Relaxed surfaces of Hf3CN (R3m)

Miller indices refer to the conventional cell with roughly a = 3.2 Å, c = 23.4 Å. A slab's termination, or an adsorbate's site, needn't be the most stable one. Unless it was free, the lattice is the bulk crystal's, which may come from another functional.

A (0001) slab (2 C, 6 Hf and 2 N atoms), relaxed in PBEsol with the first 4 atoms held:
10
Lattice="3.2428 0 0 -1.6214 2.8084 0 0 0 27.8194" pbc="T T F"
C 0 0 11.361
Hf 1.621 0.936 12.583
Hf 0 1.872 15.236
N 0 0 16.434
Hf 0 0 7.527
N 1.621 0.936 8.696
Hf 0 1.872 10.028
Hf 1.621 0.936 17.765
C 0 1.872 19.118
Hf 0 0 20.28

A (01-15) slab (6 C, 18 Hf and 6 N atoms), relaxed in PBEsol with the first 10 atoms held:
30
Lattice="3.2428 0 0 1.6214 9.0419 0 0 0 27.5864" pbc="T T F"
Hf 1.621 3.496 12.306
C 3.243 1.966 12.474
Hf 1.621 0.345 12.587
N 1.621 7.76 12.697
Hf 3.243 6.251 12.878
Hf 3.243 2.043 14.708
C 1.621 0.512 14.877
Hf 1.621 7.933 14.99
N 3.243 6.307 15.1
Hf 1.621 4.797 15.281
C 3.243 4.814 7.616
Hf 1.621 6.288 7.594
N 3.243 1.588 7.897
Hf 1.622 3.212 7.892
Hf 1.621 0.144 8.137
Hf 3.243 4.974 9.93
C 1.622 3.388 10.064
Hf 3.243 1.799 10.224
N 1.621 0.154 10.3
Hf 1.621 7.639 10.441
Hf 1.622 0.595 17.149
C 1.622 8.095 17.285
Hf 3.243 6.486 17.353
N 1.622 4.878 17.502
Hf 3.243 3.303 17.605
Hf 1.622 8.123 19.517
Hf 1.622 5.028 19.633
C 3.243 6.62 19.683
Hf 1.621 2.011 19.923
N 3.243 3.427 19.91

A (01-18) slab (6 C, 18 Hf and 6 N atoms), relaxed in PBEsol with the first 10 atoms held:
30
Lattice="3.2428 0 0 0 10.7672 0 0 0 25.9342" pbc="T T F"
Hf 0 10.621 11.536
N 1.621 1.366 11.696
Hf 0 2.976 11.952
C 1.621 4.581 12.203
Hf 0 6.11 12.381
Hf 1.621 8.667 13.553
N 0 10.179 13.714
Hf 1.621 1.022 13.97
C 0 2.628 14.221
Hf 1.621 4.157 14.399
Hf 0 3.75 7.648
N 1.621 5.209 7.662
Hf 0 6.834 8.013
C 1.621 8.465 8.093
Hf 0 9.922 8.386
Hf 1.621 1.761 9.561
N 0 3.31 9.697
Hf 1.621 4.944 9.986
C 0 6.531 10.172
Hf 1.621 8.117 10.395
Hf 0 6.675 15.489
N 1.621 8.236 15.741
Hf 0 9.844 15.939
C 1.621 0.682 16.246
Hf 0 2.222 16.387
Hf 1.621 4.894 17.481
N 0 6.298 17.767
Hf 1.621 7.917 17.85
C 0 9.497 18.264
Hf 1.621 0.198 18.357

A (0 1 -1 11) slab (7 C, 21 Hf and 7 N atoms), relaxed in PBEsol with the first 13 atoms held:
35
Lattice="3.2428 0 0 1.6214 12.8796 0 0 0 26.9361" pbc="T T F"
N 1.621 0.121 11.269
Hf 3.243 1.671 11.774
C 1.621 3.217 12.274
Hf 3.243 9.287 12.561
Hf 3.243 4.7 12.689
N 1.621 10.755 12.956
Hf 3.243 12.305 13.461
C 3.243 0.972 13.961
Hf 1.621 7.042 14.247
Hf 1.621 2.455 14.376
N 3.243 8.51 14.643
Hf 1.621 10.06 15.148
C 3.243 11.606 15.648
Hf 3.243 3.163 7.652
N 1.621 4.602 7.898
Hf 3.243 6.125 8.496
C 1.621 7.724 8.84
Hf 1.621 0.853 9.208
Hf 3.243 9.112 9.351
N 3.243 2.335 9.598
Hf 1.621 3.925 10.138
C 3.243 5.471 10.581
Hf 1.621 11.513 10.913
Hf 1.621 6.993 11.04
Hf 3.243 4.764 15.84
Hf 3.243 0.224 16.022
N 1.621 6.261 16.326
Hf 3.243 7.828 16.79
C 1.621 9.378 17.347
Hf 1.621 2.678 17.525
Hf 3.243 10.843 17.724
N 3.243 4.018 18.022
Hf 1.621 5.6 18.356
C 3.243 7.083 19.01
Hf 1.621 8.509 19.359
